Relaxed structures: Ca3Ni2O6

In Ca3Ni2O6, a fraction x of the Ca atoms was replaced by Mg. Every composition used one cell of 22 atoms with 6 of these sites, and the atoms and the lattice relaxed.

Ca3Ni2O6 (I4/mmm), spin-polarized, relaxed in r2SCAN (VASP):
{"group": "I4/mmm", "cell": {"a": 3.685, "c": 18.986}, "sites": [["Ca", "2a", 0, 0, 0], ["Ca", "4e", 0, 0, 0.1814], ["Ni", "4e", 0, 0, 0.4007], ["O", "4e", 0, 0, 0.301], ["O", "8g", 0, 0.5, 0.0824]]}

Ca3Ni2O6 (I4/mmm), spin-polarized, relaxed in PBEsol (VASP):
{"group": "I4/mmm", "cell": {"a": 3.662, "c": 18.852}, "sites": [["Ca", "2a", 0, 0, 0], ["Ca", "4e", 0, 0, 0.1809], ["Ni", "4e", 0, 0, 0.4], ["O", "4e", 0, 0, 0.3001], ["O", "8g", 0, 0.5, 0.0823]]}

Ca2MgNi2O6 (Amm2), spin-polarized, unstable to distortion according to a learned potential, relaxed in PBEsol (VASP):
{"group": "Amm2", "cell": {"a": 5.123, "b": 5.122, "c": 18.447}, "sites": [["Ca", "2a", 0, 0, 0.1784], ["Ca", "2a", 0, 0, 0.8206], ["Ca", "2b", 0.5, 0, 0.3185], ["Ca", "2b", 0.5, 0, 0.501], ["Mg", "2a", 0, 0, 0.9995], ["Mg", "2b", 0.5, 0, 0.6901], ["Ni", "2a", 0, 0, 0.4032], ["Ni", "2a", 0, 0, 0.5968], ["Ni", "2b", 0.5, 0, 0.0967], ["Ni", "2b", 0.5, 0, 0.9018], ["O", "2a", 0, 0, 0.3011], ["O", "2a", 0, 0, 0.6986], ["O", "2b", 0.5, 0, 0.1989], ["O", "2b", 0.5, 0, 0.7964], ["O", "8f", 0.2427, 0.2428, 0.0776], ["O", "8f", 0.2436, 0.2432, 0.9219]]}

Ca3Mg3Ni4O12 (Cmmm), spin-polarized, unstable to distortion according to a learned potential, relaxed in PBEsol (VASP):
{"group": "Cmmm", "cell": {"a": 5.104, "b": 18.296, "c": 5.108}, "sites": [["Ca", "2c", 0, 0.5, 0.5], ["Ca", "4i", 0, 0.1792, 0], ["Mg", "2a", 0, 0, 0], ["Mg", "4j", 0, 0.311, 0.5], ["Ni", "4i", 0, 0.4031, 0], ["Ni", "4j", 0, 0.099, 0.5], ["O", "4i", 0, 0.3013, 0], ["O", "4j", 0, 0.2042, 0.5], ["O", "16r", 0.243, 0.0785, 0.2436]]}

Mg3Ni2O6 (I4/mmm), spin-polarized, relaxed in r2SCAN (VASP):
{"group": "I4/mmm", "cell": {"a": 3.553, "c": 17.763}, "sites": [["Mg", "2a", 0, 0, 0], ["Mg", "4e", 0, 0, 0.1874], ["Ni", "4e", 0, 0, 0.4031], ["O", "4e", 0, 0, 0.2964], ["O", "8g", 0, 0.5, 0.0757]]}

Mg3Ni2O6 (I4/mmm), spin-polarized, relaxed in PBEsol (VASP):
{"group": "I4/mmm", "cell": {"a": 3.551, "c": 17.607}, "sites": [["Mg", "2a", 0, 0, 0], ["Mg", "4e", 0, 0, 0.1852], ["Ni", "4e", 0, 0, 0.4029], ["O", "4e", 0, 0, 0.2959], ["O", "8g", 0, 0.5, 0.0756]]}
